Relaxed point defects in ZnAlPSe (R3m)

Each is one defect in a periodic cell, named by the atoms that it adds and removes. Nearby atoms may have rearranged, and its site needn't be the most stable one. Unless it was free, the lattice is the bulk crystal's, which may come from another functional.

Zn in place of one Se atom (Al12P12Se11Zn13, charge +1, atomic moments summing to 0.5 μB), relaxed in r2SCAN+rVV10:
48
Lattice="-7.8244 2.2587 -6.4269 -1.9561 -7.9055 -6.4269 -9.7805 1.1294 6.4269" pbc="T T T"
P -9.763 -5.686 -10.447
Al -9.804 -3.406 -9.824
Se -3.775 -6.841 -7.371
Se -13.846 -3.417 -7.399
Se -9.817 -3.409 -7.402
Se -5.857 -3.44 -7.395
Se -7.773 -0.064 -7.392
Zn -11.834 -4.527 -6.52
Zn -7.846 -4.544 -6.497
Zn -3.919 -4.579 -6.429
Zn -13.685 -1.17 -6.436
Zn -9.774 -1.167 -6.434
Zn -5.826 -1.208 -6.42
Zn -15.684 -4.67 -6.274
Zn -7.836 2.08 -6.301
P -11.805 -4.495 -4.199
P -7.82 -4.516 -4.174
P -3.935 -4.555 -4.107
P -17.6 -1.183 -4.094
P -5.858 -1.16 -4.101
P -13.706 -1.128 -4.118
P -9.779 -1.149 -4.114
P -11.716 2.236 -4.106
P -15.634 -4.574 -3.99
Al -9.827 -5.57 -3.585
Al -13.653 -5.706 -3.387
Al -5.902 -5.671 -3.414
Al -15.621 -2.29 -3.392
Al -11.746 -2.261 -3.44
Al -7.823 -2.276 -3.435
Al -3.91 -2.3 -3.397
Al -13.68 1.13 -3.408
Al -9.785 1.092 -3.371
Al -5.855 1.072 -3.341
Zn -9.728 -5.766 -1.066
Se -11.756 -2.309 -1
Se -7.817 -2.299 -0.982
Se -3.899 -2.302 -0.965
Se -13.686 1.08 -0.971
Se -9.772 1.091 -0.943
Se -5.822 1.071 -0.922
Zn -3.845 -0.051 -0.001
Zn -11.73 -0.039 -0.008
Zn -7.806 -0.017 0.007
Zn -9.789 -3.16 0.06
P -11.735 -0.049 2.314
P -7.826 0.002 2.343
Al -9.771 -1.146 3.022

Zn in place of one Se atom (Al12P12Se11Zn13, charge -3, atomic moments summing to 0.2 μB), loosely relaxed in r2SCAN+rVV10:
48
Lattice="-7.8244 2.2587 -6.4269 -1.9561 -7.9055 -6.4269 -9.7805 1.1294 6.4269" pbc="T T T"
P -9.775 -5.66 -10.323
Al -9.778 -3.378 -9.759
Se -13.921 -3.488 -7.421
Se -5.846 -3.403 -7.441
Se -3.691 -6.874 -7.298
Se -9.824 -3.354 -7.335
Se -7.782 0.184 -7.309
Zn -7.82 -4.565 -6.604
Zn -3.92 -4.59 -6.461
Zn -11.891 -4.473 -6.511
Zn -5.915 -1.14 -6.456
Zn -9.698 -1.062 -6.447
Zn -16.246 -4.819 -6.248
Zn -18.752 -4.062 -6.004
P -7.748 -4.517 -4.307
P -11.752 -4.541 -4.201
P -13.691 -1.16 -4.177
P -3.914 -4.552 -4.107
P -5.88 -1.166 -4.105
P -9.769 -1.145 -4.104
P -11.73 2.229 -4.112
P -15.583 -4.588 -3.997
P -17.607 -1.108 -4.012
Al -9.709 -5.634 -3.615
Al -5.883 -5.654 -3.407
Al -15.625 -2.286 -3.439
Al -11.748 -2.304 -3.442
Al -7.815 -2.33 -3.413
Al -3.916 -2.286 -3.415
Al -13.714 1.099 -3.443
Al -9.792 1.106 -3.361
Al -5.833 1.091 -3.376
Al -13.618 -5.662 -3.3
Zn -9.514 -5.572 -1.305
Se -8.004 -2.488 -0.99
Se -3.931 -2.301 -0.971
Se -11.8 -2.224 -0.994
Se -13.668 1.011 -0.991
Se -5.839 1 -0.938
Se -9.772 1.099 -0.935
Zn -5.938 -3.473 -0.088
Zn -7.846 -0.223 -0.08
Zn -11.729 -0.025 0.027
Zn -3.788 -0.009 -0.026
Zn -10.28 -3.789 0.132
P -7.831 -0.055 2.228
P -11.718 -0.021 2.359
Al -9.741 -1.117 3.12

Zn in place of one P atom (Al12P11Se12Zn13, charge +5), relaxed in r2SCAN+rVV10:
48
Lattice="-7.8244 2.2587 -6.4269 -1.9561 -7.9055 -6.4269 -9.7805 1.1294 6.4269" pbc="T T T"
Al -9.765 -2.745 -9.7
Zn -9.781 -5.647 -7.846
Se -3.97 -6.732 -7.41
Se -13.749 -3.358 -7.406
Se -9.779 -3.331 -7.376
Se -5.784 -3.344 -7.41
Se -7.813 -0.075 -7.409
Zn -15.658 -4.553 -6.481
Zn -11.936 -4.416 -6.352
Zn -7.618 -4.399 -6.378
Zn -13.726 -1.15 -6.413
Zn -9.837 -0.861 -6.378
P -15.604 -4.456 -4.174
P -3.96 -4.519 -4.178
P -5.897 -1.165 -4.18
P -17.529 -1.118 -4.171
P -11.716 -4.542 -4.092
P -7.805 -4.503 -4.115
P -9.781 -1.211 -4.126
P -13.688 -1.122 -4.124
P -11.81 2.305 -4.128
Al -3.934 -2.268 -3.458
Al -13.68 -5.632 -3.442
Al -9.739 -5.62 -3.418
Al -5.877 -5.619 -3.368
Al -11.786 -2.299 -3.43
Al -7.807 -2.275 -3.368
Al -15.605 -2.233 -3.375
Al -13.754 1.114 -3.43
Al -5.306 0.826 -3.276
Al -10.358 0.8 -3.23
Se -9.731 -5.617 -0.98
Se -7.828 -2.327 -0.981
Se -3.978 -2.297 -1.023
Se -11.7 -2.247 -1.008
Se -5.82 1.101 -0.951
Se -13.664 1.154 -1.008
Se -9.817 1.107 -0.925
Zn -13.62 -3.35 -0.06
Zn -15.575 0.035 -0.062
Zn -9.817 -3.379 -0.049
Zn -3.713 -0.18 0.046
Zn -7.837 -0.231 0.077
Zn -11.981 -0.142 0.092
P -7.84 0.033 2.336
P -11.751 -0.006 2.354
Al -9.765 -1.123 2.987
Zn -9.779 1.128 5.705

Zn in place of one P atom (Al12P11Se12Zn13, charge -3), relaxed in r2SCAN+rVV10:
48
Lattice="-7.8244 2.2587 -6.4269 -1.9561 -7.9055 -6.4269 -9.7805 1.1294 6.4269" pbc="T T T"
Zn -9.754 -5.634 -12.745
Zn -9.833 -5.675 -10.489
Al -9.715 -3.49 -9.882
Se -3.919 -6.792 -7.444
Se -13.669 -3.392 -7.392
Se -5.852 -3.381 -7.406
Se -9.766 -3.324 -7.359
Se -7.838 -0.002 -7.444
Zn -15.675 -4.497 -6.451
Zn -11.687 -4.531 -6.456
Zn -7.836 -4.519 -6.47
Zn -3.931 -4.584 -6.403
Zn -13.68 -1.13 -6.433
Zn -9.76 -1.111 -6.365
Zn -5.932 -1.118 -6.403
P -15.595 -4.513 -4.139
P -11.722 -4.55 -4.12
P -7.754 -4.473 -4.137
P -3.87 -4.521 -4.083
P -17.574 -1.085 -4.141
P -13.695 -1.13 -4.101
P -5.853 -1.089 -4.084
P -9.833 -1.156 -4.046
P -11.789 2.231 -4.044
Al -5.925 1.239 -3.455
Al -5.814 -5.656 -3.417
Al -13.694 -5.65 -3.419
Al -9.706 -5.602 -3.449
Al -15.659 -2.264 -3.427
Al -11.747 -2.301 -3.399
Al -3.971 -2.29 -3.403
Al -7.808 -2.202 -3.415
Al -13.737 1.143 -3.399
Al -9.755 1.147 -3.384
Se -9.75 -5.633 -1.058
Se -11.757 -2.289 -0.956
Se -7.809 -2.24 -0.963
Se -13.728 1.124 -0.957
Se -3.903 -2.253 -0.943
Se -9.842 1.089 -0.885
Se -5.803 1.116 -0.932
Zn -9.772 -3.426 -0.026
Zn -11.781 -0.026 0.036
Zn -7.803 0.046 -0.028
Zn -3.889 0.01 0.064
P -11.779 -0.024 2.349
P -7.847 0.031 2.308
Al -9.785 -1.129 3.009

Zn in place of one P atom (Al12P11Se12Zn13, charge -2, atomic moments summing to 0.5 μB), relaxed in r2SCAN+rVV10:
48
Lattice="-7.8244 2.2587 -6.4269 -1.9561 -7.9055 -6.4269 -9.7805 1.1294 6.4269" pbc="T T T"
Zn -9.958 -5.588 -10.335
Al -9.788 -3.331 -9.866
Se -13.638 -3.379 -7.368
Se -5.856 -3.432 -7.384
Se -7.82 0.008 -7.356
Se -3.789 -6.86 -7.283
Se -9.771 -3.318 -7.346
Zn -7.853 -4.547 -6.458
Zn -3.923 -4.603 -6.387
Zn -15.579 -4.512 -6.401
Zn -11.685 -4.523 -6.41
Zn -5.907 -1.188 -6.415
Zn -13.688 -1.126 -6.392
Zn -9.782 -1.102 -6.347
Zn -19.147 -4.588 -6.145
P -11.755 -4.552 -4.067
P -15.612 -4.532 -4.08
P -7.796 -4.505 -4.119
P -3.946 -4.461 -4.066
P -17.587 -1.051 -4.081
P -13.721 -1.137 -4.062
P -5.884 -1.144 -4.096
P -9.853 -1.181 -4.027
P -11.803 2.229 -4.043
Al -5.97 1.171 -3.611
Al -5.848 -5.665 -3.384
Al -9.743 -5.613 -3.401
Al -15.683 -2.272 -3.389
Al -11.775 -2.305 -3.354
Al -7.838 -2.243 -3.389
Al -13.745 1.138 -3.364
Al -13.699 -5.659 -3.283
Al -3.978 -2.254 -3.34
Al -9.835 1.074 -3.281
Se -9.654 -5.583 -0.989
Se -5.841 1.125 -1.012
Se -11.758 -2.276 -0.912
Se -7.8 -2.227 -0.941
Se -3.921 -2.237 -0.903
Se -13.719 1.119 -0.921
Se -9.861 1.084 -0.82
Zn -9.76 -3.353 0.028
Zn -7.79 0.053 -0.002
Zn -11.8 -0.032 0.11
Zn -3.903 0.052 0.051
P -7.85 0.034 2.342
P -11.789 -0.011 2.421
Al -9.787 -1.092 3.078

Al in place of one Se atom (Al13P12Se11Zn12, charge +3), relaxed in r2SCAN+rVV10:
48
Lattice="-7.8244 2.2587 -6.4269 -1.9561 -7.9055 -6.4269 -9.7805 1.1294 6.4269" pbc="T T T"
P -9.753 -5.636 -10.473
Al -9.814 -3.373 -9.804
Se -3.867 -6.748 -7.395
Se -13.72 -3.371 -7.392
Se -9.776 -3.361 -7.373
Se -5.874 -3.435 -7.386
Se -7.772 0.006 -7.402
Zn -11.749 -4.479 -6.432
Zn -7.847 -4.517 -6.43
Zn -3.932 -4.521 -6.391
Zn -5.865 -1.271 -6.357
Zn -9.899 -1.173 -6.366
Zn -13.645 -1.131 -6.424
Zn -15.541 -4.502 -6.349
Zn -7.959 2.258 -6.315
P -15.677 -4.521 -4.073
P -11.771 -4.486 -4.089
P -7.797 -4.503 -4.09
P -3.926 -4.517 -4.087
P -17.608 -1.177 -4.083
P -13.688 -1.157 -4.115
P -9.762 -1.105 -4.077
P -5.873 -1.135 -4.066
P -11.707 2.261 -4.109
Al -9.783 -5.575 -3.66
Al -13.61 1.079 -3.469
Al -5.858 -5.663 -3.399
Al -13.699 -5.65 -3.395
Al -15.628 -2.264 -3.384
Al -3.924 -2.274 -3.386
Al -11.71 -2.225 -3.399
Al -7.83 -2.246 -3.387
Al -9.766 1.143 -3.375
Al -5.867 1.108 -3.354
Al -15.642 2.77 -1.546
Se -11.78 -2.255 -0.975
Se -3.894 -2.236 -0.96
Se -13.736 1.118 -0.996
Se -7.811 -2.312 -0.94
Se -5.842 1.126 -0.917
Se -9.762 1.162 -0.926
Zn -7.805 -0.015 -0.097
Zn -11.636 -0.034 0.03
Zn -3.872 0.004 0.001
Zn -9.816 -3.056 0.107
P -11.765 0.008 2.324
P -7.828 -0.02 2.368
Al -9.854 -1.174 2.986

Al in place of one Se atom (Al13P12Se11Zn12, charge -1), loosely relaxed in r2SCAN+rVV10:
48
Lattice="-7.8244 2.2587 -6.4269 -1.9561 -7.9055 -6.4269 -9.7805 1.1294 6.4269" pbc="T T T"
P -9.78 -5.627 -10.338
Al -9.77 -3.352 -9.698
Se -13.732 -3.478 -7.427
Se -5.897 -3.344 -7.415
Se -3.95 -6.761 -7.337
Se -9.753 -3.251 -7.301
Zn -7.826 -4.571 -6.531
Zn -11.75 -4.488 -6.498
Zn -13.739 -1.225 -6.482
Zn -9.65 -0.92 -6.43
Zn -15.7 -4.682 -6.339
P -7.798 -4.561 -4.228
P -11.746 -4.53 -4.194
P -13.685 -1.171 -4.152
P -3.907 -4.535 -4.105
P -5.881 -1.16 -4.106
P -17.608 -1.15 -4.058
P -9.75 -1.123 -4.106
P -11.723 2.219 -4.106
P -15.587 -4.586 -4.026
Al -9.779 -5.7 -3.574
Al -13.629 -5.675 -3.357
Al -5.88 -5.675 -3.424
Al -15.633 -2.298 -3.418
Al -11.723 -2.291 -3.441
Al -7.828 -2.344 -3.413
Al -3.903 -2.27 -3.406
Al -13.685 1.084 -3.415
Al -5.831 1.096 -3.374
Al -9.784 1.11 -3.337
Al -9.701 -6.142 -1.155
Se -8.008 -2.589 -0.992
Se -11.738 -2.305 -0.996
Se -3.92 -2.292 -0.968
Se -13.592 0.978 -0.976
Se -5.912 1.022 -0.954
Se -9.753 1.098 -0.923
Se -17.44 1.502 -0.937
Zn -7.877 -0.296 -0.128
Zn -13.742 -3.334 -0.024
Zn -11.673 -0.093 0.017
Zn -3.934 -0.038 0
Zn -15.657 0.056 -0.025
Zn -10.187 -3.903 0.078
Zn -11.668 -6.041 0.34
P -7.793 -0.096 2.17
P -11.706 -0.032 2.345
Al -9.718 -1.129 3.045

Al in place of one Se atom (Al13P12Se11Zn12, charge -3), relaxed in r2SCAN+rVV10:
48
Lattice="-7.8244 2.2587 -6.4269 -1.9561 -7.9055 -6.4269 -9.7805 1.1294 6.4269" pbc="T T T"
P -9.835 -5.712 -10.452
Al -9.749 -3.433 -9.834
Se -9.77 -3.476 -7.397
Se -13.649 -3.39 -7.433
Se -5.745 -3.358 -7.377
Se -3.962 -6.86 -7.338
Se -7.894 -0.069 -7.338
Zn -11.786 -4.57 -6.485
Zn -7.717 -4.494 -6.516
Zn -19.465 -4.514 -6.362
Zn -15.805 -4.249 -6.36
Zn -13.693 -1.163 -6.439
Zn -9.803 -1.231 -6.435
P -11.765 -4.557 -4.187
P -7.79 -4.531 -4.218
P -3.889 -4.554 -4.119
P -9.793 -1.182 -4.102
P -13.675 -1.147 -4.098
P -5.859 -1.138 -4.119
P -11.759 2.227 -4.107
P -15.606 -4.547 -4.03
P -17.585 -1.129 -4.034
Al -13.673 -5.681 -3.35
Al -9.759 -5.669 -3.437
Al -5.875 -5.656 -3.419
Al -15.631 -2.279 -3.378
Al -11.737 -2.338 -3.359
Al -7.807 -2.308 -3.42
Al -3.902 -2.285 -3.405
Al -13.735 1.127 -3.361
Al -9.813 1.079 -3.354
Al -5.861 1.132 -3.406
Al -9.877 -5.746 -1.039
Se -7.782 -2.279 -1.007
Se -3.904 -2.29 -0.965
Se -5.908 1.125 -0.971
Se -11.626 -2.351 -0.937
Se -9.863 1.052 -0.932
Se -13.694 1.23 -0.937
Zn -11.892 -0.116 -0.051
Zn -7.871 -0.074 -0.064
Zn -13.587 -3.462 -0.034
Zn -3.973 -0.016 -0.015
Zn -15.623 0.064 -0.033
Zn -9.623 -3.71 0.056
P -7.848 -0.056 2.233
P -11.74 -0.032 2.316
Al -9.775 -1.146 3.074

Al in place of one Se atom (Al13P12Se11Zn12, charge -2, atomic moments summing to 0.5 μB), relaxed in r2SCAN+rVV10:
48
Lattice="-7.8244 2.2587 -6.4269 -1.9561 -7.9055 -6.4269 -9.7805 1.1294 6.4269" pbc="T T T"
P -9.795 -5.666 -10.397
Al -9.775 -3.396 -9.749
Se -13.683 -3.451 -7.425
Se -5.834 -3.351 -7.42
Se -3.907 -6.811 -7.325
Se -9.761 -3.369 -7.338
Se -7.805 0.149 -7.333
Zn -11.755 -4.537 -6.489
Zn -7.76 -4.542 -6.541
Zn -9.719 -1.078 -6.445
Zn -15.731 -4.58 -6.343
P -11.767 -4.542 -4.186
P -7.787 -4.541 -4.246
P -13.695 -1.162 -4.151
P -3.905 -4.546 -4.11
P -9.78 -1.155 -4.112
P -5.878 -1.15 -4.114
P -11.741 2.221 -4.102
P -15.599 -4.582 -4.018
P -17.621 -1.129 -4.024
Al -9.767 -5.666 -3.526
Al -5.884 -5.666 -3.417
Al -15.645 -2.291 -3.424
Al -11.742 -2.307 -3.418
Al -7.824 -2.326 -3.413
Al -3.914 -2.28 -3.406
Al -13.713 1.098 -3.401
Al -9.794 1.091 -3.361
Al -5.848 1.105 -3.372
Al -13.652 -5.682 -3.336
Al -9.607 -5.778 -1.11
Se -7.938 -2.436 -0.998
Se -11.742 -2.28 -0.979
Se -3.926 -2.299 -0.971
Se -13.641 1.06 -0.966
Se -9.773 1.075 -0.938
Se -5.882 1.054 -0.948
Zn -5.926 -3.45 -0.063
Zn -7.843 -0.206 -0.083
Zn -13.697 -3.396 -0.026
Zn -11.739 -0.067 -0.003
Zn -15.667 0.05 -0.03
Zn -3.909 -0.042 -0.003
Zn -10.105 -3.791 0.114
Zn -11.532 -6.401 0.18
P -7.827 -0.068 2.223
P -11.73 -0.031 2.335
Al -9.757 -1.13 3.085

Al in place of one Zn atom (Al13P12Se12Zn11, charge +1), relaxed in r2SCAN+rVV10:
48
Lattice="-7.8244 2.2587 -6.4269 -1.9561 -7.9055 -6.4269 -9.7805 1.1294 6.4269" pbc="T T T"
P -9.781 -5.647 -10.562
Al -9.784 -3.364 -9.818
Se -3.893 -6.781 -7.36
Se -13.711 -3.391 -7.373
Se -9.776 -3.394 -7.389
Se -5.874 -3.389 -7.369
Se -7.823 0.024 -7.363
Zn -15.63 -4.551 -6.399
Zn -11.748 -4.517 -6.438
Zn -7.833 -4.525 -6.413
Zn -9.816 -1.151 -6.413
Zn -13.702 -1.138 -6.42
P -15.643 -4.516 -4.079
P -11.74 -4.514 -4.108
P -7.833 -4.521 -4.087
P -3.923 -4.518 -4.088
P -17.602 -1.125 -4.081
P -13.695 -1.13 -4.096
P -9.782 -1.135 -4.097
P -5.875 -1.137 -4.089
P -11.742 2.26 -4.098
Al -13.677 -5.654 -3.415
Al -9.791 -5.651 -3.423
Al -5.877 -5.649 -3.38
Al -15.639 -2.252 -3.379
Al -11.739 -2.256 -3.393
Al -7.83 -2.264 -3.38
Al -3.911 -2.257 -3.388
Al -13.692 1.127 -3.392
Al -9.8 1.118 -3.395
Al -5.848 1.115 -3.39
Se -11.74 -2.25 -0.958
Se -3.914 -2.266 -0.956
Se -13.69 1.126 -0.957
Se -9.761 1.136 -0.965
Se -5.865 1.132 -0.962
Se -9.799 -5.657 -0.937
Se -7.833 -2.274 -0.946
Zn -9.802 -3.353 0.024
Zn -13.689 -3.345 0.023
Zn -15.616 -0.015 0.021
Zn -11.723 0.011 -0.013
Zn -7.822 -0.014 -0.009
Zn -3.944 -0.031 0.013
P -11.739 -0.002 2.318
P -7.823 -0.003 2.32
Al -9.778 -1.114 3.009
Al -9.78 1.132 6.373

Se in place of one P atom (Al23P22Se24Zn23, charge +1), relaxed in r2SCAN+rVV10:
92
Lattice="0 2.2587 12.8537 11.7366 -2.2587 6.4269 9.7805 10.1642 0" pbc="T T T"
P 3.923 0.007 2.321
P 5.87 3.387 2.33
P 7.823 6.756 2.321
Se 9.779 10.165 2.312
Al 3.922 2.262 3.05
Al 7.824 2.254 3.034
Al 5.852 5.636 3.045
Al 9.778 5.63 3.049
Al 11.849 8.964 3.083
Se 9.755 -1.114 5.469
Se 3.915 2.259 5.474
Se 7.822 2.261 5.466
Se 11.732 2.266 5.467
Se 5.873 5.643 5.474
Se 9.781 5.637 5.473
Se 13.695 5.645 5.472
Se 7.828 9.035 5.483
Se 11.731 9.036 5.482
Se 15.649 9.044 5.471
Zn 1.968 1.136 6.439
Zn 5.872 1.138 6.431
Zn 9.776 1.153 6.42
Zn 13.69 1.163 6.415
Zn 3.911 4.517 6.427
Zn 7.825 4.509 6.432
Zn 11.741 4.519 6.429
Zn 15.648 4.509 6.428
Zn 9.778 7.877 6.437
Zn 13.707 7.898 6.431
Zn 17.587 7.888 6.418
P 9.762 1.135 8.749
P 13.708 1.133 8.745
P 17.592 7.912 8.748
P 1.956 1.129 8.761
P 5.865 1.128 8.756
P 3.914 4.513 8.752
P 7.824 4.515 8.758
P 11.736 4.519 8.756
P 15.646 4.515 8.754
P 9.775 7.901 8.758
P 13.69 7.902 8.754
Al 9.778 10.158 9.448
Al 7.807 0.003 9.478
Al 11.733 0.135 9.51
Al 1.957 3.391 9.45
Al 5.867 3.386 9.461
Al 9.778 3.401 9.47
Al 13.688 3.398 9.465
Al 19.442 6.704 9.511
Al 7.816 6.771 9.464
Al 11.733 6.775 9.463
Al 15.633 6.767 9.467
Al 13.691 10.158 9.46
Se 7.808 -0.002 11.902
Se 11.735 -0.004 11.909
Se 1.984 3.408 11.901
Se 5.872 3.395 11.895
Se 9.775 3.387 11.9
Se 13.698 3.388 11.894
Se 7.828 6.764 11.898
Se 11.742 6.771 11.897
Se 15.647 6.77 11.897
Se 9.777 10.132 11.897
Se 13.695 10.163 11.895
Zn 3.935 2.248 12.844
Zn 7.8 9.012 12.845
Zn 11.755 9.025 12.845
Zn 7.815 2.256 12.852
Zn 11.739 2.279 12.853
Zn 5.867 5.649 12.856
Zn 9.789 5.642 12.857
Zn 13.693 5.638 12.858
Zn 17.59 5.636 12.865
Zn 15.637 9.02 12.859
Zn 19.536 9.047 12.858
P 7.825 2.256 15.179
P 11.739 2.258 15.178
P 9.781 5.642 15.183
P 13.693 5.642 15.183
P 17.601 5.645 15.186
P 11.734 9.015 15.175
P 15.649 9.031 15.184
P 19.56 9.034 15.182
Al 5.879 1.121 15.892
Al 9.779 1.13 15.873
Al 11.735 4.515 15.886
Al 15.645 4.511 15.885
Al 13.702 7.892 15.895
Al 17.602 7.9 15.885
Se 15.655 4.52 18.32
Se 17.602 7.9 18.321
Zn 11.737 -0.002 19.068

P in place of one Se atom (Al23P24Se22Zn23, charge -1), relaxed in r2SCAN+rVV10:
92
Lattice="0 2.2587 12.8537 11.7366 -2.2587 6.4269 9.7805 10.1642 0" pbc="T T T"
P 3.905 -0.008 2.32
P 5.863 3.39 2.331
P 7.823 6.777 2.301
P 9.781 10.167 2.306
Al 3.908 2.25 3.027
Al 7.826 2.263 3.028
Al 5.882 5.655 3.024
Al 9.778 5.666 3.019
Al 11.719 9.022 3.024
Se 9.791 -1.12 5.482
Se 3.903 2.251 5.463
Se 7.825 2.265 5.465
Se 11.733 2.263 5.47
Se 5.866 5.646 5.467
Se 9.779 5.649 5.461
Se 13.698 5.648 5.472
Se 7.83 9.044 5.468
Se 11.737 9.038 5.467
Se 15.651 9.039 5.468
Zn 1.943 1.125 6.443
Zn 5.866 1.134 6.427
Zn 9.777 1.125 6.431
Zn 13.683 1.115 6.428
Zn 3.911 4.507 6.427
Zn 7.828 4.521 6.428
Zn 11.732 4.522 6.424
Zn 15.661 4.515 6.426
Zn 9.781 7.904 6.436
Zn 13.691 7.911 6.433
Zn 17.616 7.894 6.413
P 17.612 7.9 8.749
P 1.943 1.122 8.762
P 5.867 1.123 8.755
P 9.782 1.137 8.761
P 13.689 1.133 8.758
P 3.909 4.518 8.757
P 7.816 4.52 8.757
P 11.735 4.519 8.755
P 15.649 4.517 8.757
P 9.78 7.917 8.757
P 13.685 7.91 8.763
Al 7.826 -0.006 9.457
Al 11.734 -0.015 9.452
Al 1.96 3.37 9.484
Al 5.863 3.383 9.462
Al 9.774 3.395 9.467
Al 13.69 3.391 9.463
Al 7.838 6.781 9.48
Al 11.719 6.781 9.48
Al 15.647 6.781 9.458
Al 19.577 6.766 9.452
Al 13.678 10.175 9.481
Al 9.778 10.162 9.587
Se 7.825 -0.004 11.892
Se 11.739 0.012 11.89
Se 1.941 3.388 11.911
Se 5.87 3.393 11.897
Se 9.78 3.392 11.903
Se 13.698 3.392 11.9
Se 7.817 6.791 11.907
Se 11.748 6.787 11.908
Se 15.658 6.772 11.898
P 9.786 10.169 11.897
Se 13.689 10.155 11.908
Zn 3.902 2.255 12.839
Zn 9.778 5.666 12.844
Zn 7.972 9.118 12.804
Zn 11.597 9.119 12.805
Zn 9.773 12.261 12.809
Zn 7.819 2.253 12.855
Zn 11.739 2.265 12.863
Zn 17.617 5.647 12.862
Zn 5.876 5.655 12.854
Zn 13.688 5.655 12.858
Zn 15.637 9.035 12.855
Zn 19.566 9.042 12.864
P 7.825 2.26 15.185
P 11.739 2.251 15.194
P 13.697 5.646 15.189
P 9.782 5.655 15.178
P 17.613 5.655 15.192
P 11.738 9.033 15.155
P 15.649 9.028 15.184
P 19.575 9.031 15.185
Al 5.864 1.125 15.884
Al 9.776 1.115 15.907
Al 11.733 4.515 15.885
Al 15.655 4.519 15.892
Al 13.678 7.914 15.882
Al 17.617 7.92 15.908
Se 15.643 4.512 18.329
Se 17.615 7.89 18.336

Zn in place of one Al atom (Al22P23Se23Zn24, charge -1), relaxed in r2SCAN+rVV10:
92
Lattice="0 2.2587 12.8537 11.7366 -2.2587 6.4269 9.7805 10.1642 0" pbc="T T T"
P 3.912 -0.001 2.318
P 5.867 3.392 2.321
P 7.821 6.774 2.337
P 9.782 10.167 2.335
Al 3.915 2.255 3.028
Al 7.821 2.26 3.026
Al 5.869 5.647 3.04
Al 9.778 5.641 3.03
Al 11.734 9.034 3.041
Se 9.79 -1.129 5.465
Se 3.914 2.262 5.456
Se 7.831 2.259 5.462
Se 11.743 2.259 5.467
Se 5.872 5.646 5.474
Se 9.781 5.637 5.459
Se 13.7 5.648 5.476
Se 7.834 9.042 5.471
Se 11.732 9.035 5.471
Se 15.65 9.037 5.469
Zn 5.866 1.138 6.421
Zn 9.787 1.12 6.423
Zn 13.697 1.111 6.423
Zn 3.912 4.511 6.429
Zn 7.831 4.509 6.431
Zn 11.736 4.518 6.426
Zn 15.66 4.515 6.43
Zn 13.686 7.914 6.435
Zn 17.614 7.899 6.417
Zn 1.963 1.129 6.453
Zn 9.778 7.889 6.454
P 5.875 1.127 8.747
P 17.606 7.903 8.748
P 1.965 1.133 8.756
P 9.787 1.125 8.751
P 13.696 1.126 8.752
P 3.917 4.524 8.756
P 7.824 4.506 8.757
P 11.741 4.505 8.754
P 15.65 4.517 8.76
P 9.781 7.89 8.756
P 13.688 7.907 8.762
Al 1.964 3.363 9.447
Al 7.848 6.776 9.447
Al 11.712 6.775 9.447
Zn 9.774 10.162 9.397
Al 13.675 10.181 9.448
Al 7.824 -0.001 9.452
Al 11.739 -0.004 9.472
Al 5.867 3.382 9.455
Al 9.78 3.382 9.461
Al 13.693 3.382 9.461
Al 15.643 6.781 9.46
Al 19.562 6.775 9.468
Se 7.815 -0.001 11.881
Se 11.741 0.001 11.899
Se 1.949 3.383 11.894
Se 5.865 3.394 11.894
Se 9.783 3.382 11.897
Se 13.699 3.393 11.896
Se 7.832 6.783 11.893
Se 11.742 6.779 11.892
Se 15.659 6.772 11.897
Se 9.779 10.163 11.901
Se 13.685 10.155 11.894
Zn 3.906 2.252 12.84
Zn 7.814 2.251 12.847
Zn 9.786 5.647 12.844
Zn 5.88 5.658 12.845
Zn 11.744 2.254 12.859
Zn 13.69 5.658 12.852
Zn 17.62 5.65 12.865
Zn 15.638 9.036 12.852
Zn 19.55 9.047 12.875
Zn 7.863 9.056 12.858
Zn 11.69 9.053 12.857
Zn 9.779 12.374 12.855
P 7.815 2.266 15.175
P 11.737 2.252 15.186
P 9.784 5.64 15.175
P 13.697 5.648 15.184
P 17.614 5.655 15.189
P 11.735 9.033 15.19
P 15.639 9.033 15.182
P 19.548 9.044 15.178
Al 5.864 1.128 15.884
Al 9.768 1.108 15.872
Al 11.739 4.507 15.883
Al 15.661 4.522 15.883
Al 13.686 7.908 15.893
Al 17.618 7.928 15.876
Se 15.648 4.517 18.323
Se 17.61 7.9 18.323
